Relaxed crystal structures

CsK2Zn3As3 (P63/mcm), relaxed in r2SCAN+rVV10:
{"group": "P6_3/mcm", "cell": {"a": 7.295, "c": 10.732}, "sites": [["Cs", "2b", 0, 0, 0], ["K", "4d", "1/3", "2/3", 0], ["Zn", "6g", 0.3337, 0, 0.25], ["As", "6g", 0.6624, 0, 0.25]]}

CsK2Cd3As3 (P63/mcm), relaxed in r2SCAN+rVV10:
{"group": "P6_3/mcm", "cell": {"a": 7.86, "c": 10.48}, "sites": [["Cs", "2b", 0, 0, 0], ["K", "4d", "1/3", "2/3", 0], ["Cd", "6g", 0.3348, 0, 0.25], ["As", "6g", 0.6637, 0, 0.25]]}

KZnAs (P63/mmc), relaxed in r2SCANh:
{"group": "P6_3/mmc", "cell": {"a": 4.21, "c": 10.249}, "sites": [["K", "2a", 0, 0, 0], ["Zn", "2d", "1/3", "2/3", 0.75], ["As", "2c", "1/3", "2/3", 0.25]]}

Cs2K3Zn5As5 (Amm2), relaxed in r2SCAN+rVV10:
{"group": "Amm2", "cell": {"a": 5.438, "b": 21.024, "c": 7.294}, "sites": [["K", "2a", 0, 0, 0], ["K", "4d", 0, 0.1998, 0.0032], ["Cs", "4d", 0, 0.1006, 0.5028], ["Zn", "2b", 0.5, 0, 0.3346], ["Zn", "4e", 0.5, 0.1004, 0.8371], ["Zn", "4e", 0.5, 0.2001, 0.3368], ["As", "2b", 0.5, 0, 0.6732], ["As", "4e", 0.5, 0.1, 0.1662], ["As", "4e", 0.5, 0.2014, 0.6719]]}

Cs2K3Zn5As5 (P-6m2), relaxed in r2SCAN+rVV10:
{"group": "P-6m2", "cell": {"a": 4.204, "c": 26.867}, "sites": [["K", "1a", 0, 0, 0], ["Cs", "2g", 0, 0, 0.2036], ["K", "2g", 0, 0, 0.4061], ["Zn", "2h", "1/3", "2/3", 0.0944], ["As", "2i", "2/3", "1/3", 0.0952], ["Zn", "2h", "1/3", "2/3", 0.3126], ["As", "2i", "2/3", "1/3", 0.3119], ["As", "1d", "1/3", "2/3", 0.5], ["Zn", "1f", "2/3", "1/3", 0.5]]}

Cs2K3Zn5As5 (Cm), relaxed in r2SCAN+rVV10:
{"group": "Cm", "cell": {"a": 33.304, "b": 4.2, "c": 9.059, "beta": 139.28}, "sites": [["Cs", "2a", 0.9986, 0, 0.993], ["Cs", "2a", 0.5957, 0, -0.4348], ["K", "2a", 0.1985, 0, 0.1724], ["K", "2a", 0.7971, 0, -0.2215], ["K", "2a", 0.3957, 0, 1.3817], ["Zn", "2a", 0.1719, 0, 0.4843], ["Zn", "2a", 0.7663, 0, 0.0795], ["Zn", "2a", 0.3584, 0, 0.6712], ["Zn", "2a", 0.9557, 0, 0.2699], ["Zn", "2a", 0.565, 0, 0.8779], ["As", "2a", 0.0268, 0, 0.6737], ["As", "2a", 0.6401, 0, 0.2847], ["As", "2a", 0.2346, 0, 0.8818], ["As", "2a", 0.8284, 0, 0.474], ["As", "2a", 0.4207, 0, 0.0678]]}
